Relaxed point defects in Hf4N5 (I4/m)

Each is one defect in a periodic cell, named by the atoms that it adds and removes. Nearby atoms may have rearranged, and its site needn't be the most stable one. Unless it was free, the lattice is the bulk crystal's, which may come from another functional.

W in place of one Hf atom (Hf31N40W), relaxed in r2SCAN:
72
Lattice="-7.1528 7.1528 0 7.1528 0 8.8281 14.3056 14.3056 17.6562" pbc="T T T"
N 0.735 2.223 2.229
Hf -2.853 5.62 2.207
N 2.79 1.296 4.435
N 1.299 4.358 4.409
Hf -0.732 5.087 4.422
N -0.003 7.144 4.407
Hf -2.079 7.893 4.394
N 4.888 0.784 6.626
N 3.571 3.582 6.627
Hf 1.488 4.324 6.649
Hf 4.3 5.62 6.621
N 2.271 6.379 6.636
N 0.735 9.376 6.599
Hf -1.419 9.966 6.655
N 7.151 0.009 8.828
N 5.814 2.859 8.828
Hf 6.422 5.041 8.828
N 4.404 5.836 8.828
Hf 1.987 6.505 8.828
Hf 5.06 7.874 8.828
N 2.888 8.496 8.828
W 0.752 9.242 8.828
N 1.332 11.488 8.828
Hf 8.676 4.281 11
N 6.37 4.871 11.034
N 4.868 7.942 11.045
Hf 2.782 8.641 10.957
N 7.952 9.434 11.03
Hf 5.61 10 11.028
N 3.572 10.738 11.013
Hf 4.312 12.814 11.017
N 2.265 13.509 11.045
Hf 9.22 6.416 13.217
N 9.943 8.449 13.221
N 5.85 9.936 13.217
N 8.452 11.51 13.248
Hf 6.421 12.24 13.234
N 7.149 14.297 13.249
Hf 7.897 9.231 13.253
N 4.361 13.002 13.25
Hf 5.074 15.046 13.262
N 12.021 7.942 15.439
N 9.418 13.509 15.44
Hf 9.934 8.641 15.528
N 10.725 10.738 15.471
Hf 8.676 11.434 15.484
N 6.37 12.024 15.451
Hf 11.465 12.814 15.468
N 7.952 16.586 15.454
Hf 5.61 17.153 15.456
N 14.304 7.16 17.656
N 13.008 9.94 17.656
Hf 13.575 12.268 17.656
N 11.49 13.021 17.656
Hf 9.244 13.556 17.656
Hf 12.335 15.065 17.656
N 9.921 15.601 17.656
Hf 7.872 16.345 17.656
N 8.462 18.664 17.656
Hf 15.794 11.477 19.835
Hf 12.886 17.118 19.829
N 9.424 20.685 19.849
N 13.523 12.032 19.863
N 12.04 15.09 19.858
Hf 10.021 15.856 19.858
N 10.724 17.887 19.858
Hf 16.372 13.569 22.095
Hf 15.05 16.384 22.059
N 13.003 17.089 22.096
N 11.514 20.155 22.062
Hf 17.174 15.856 24.283
N 13.523 19.185 24.277
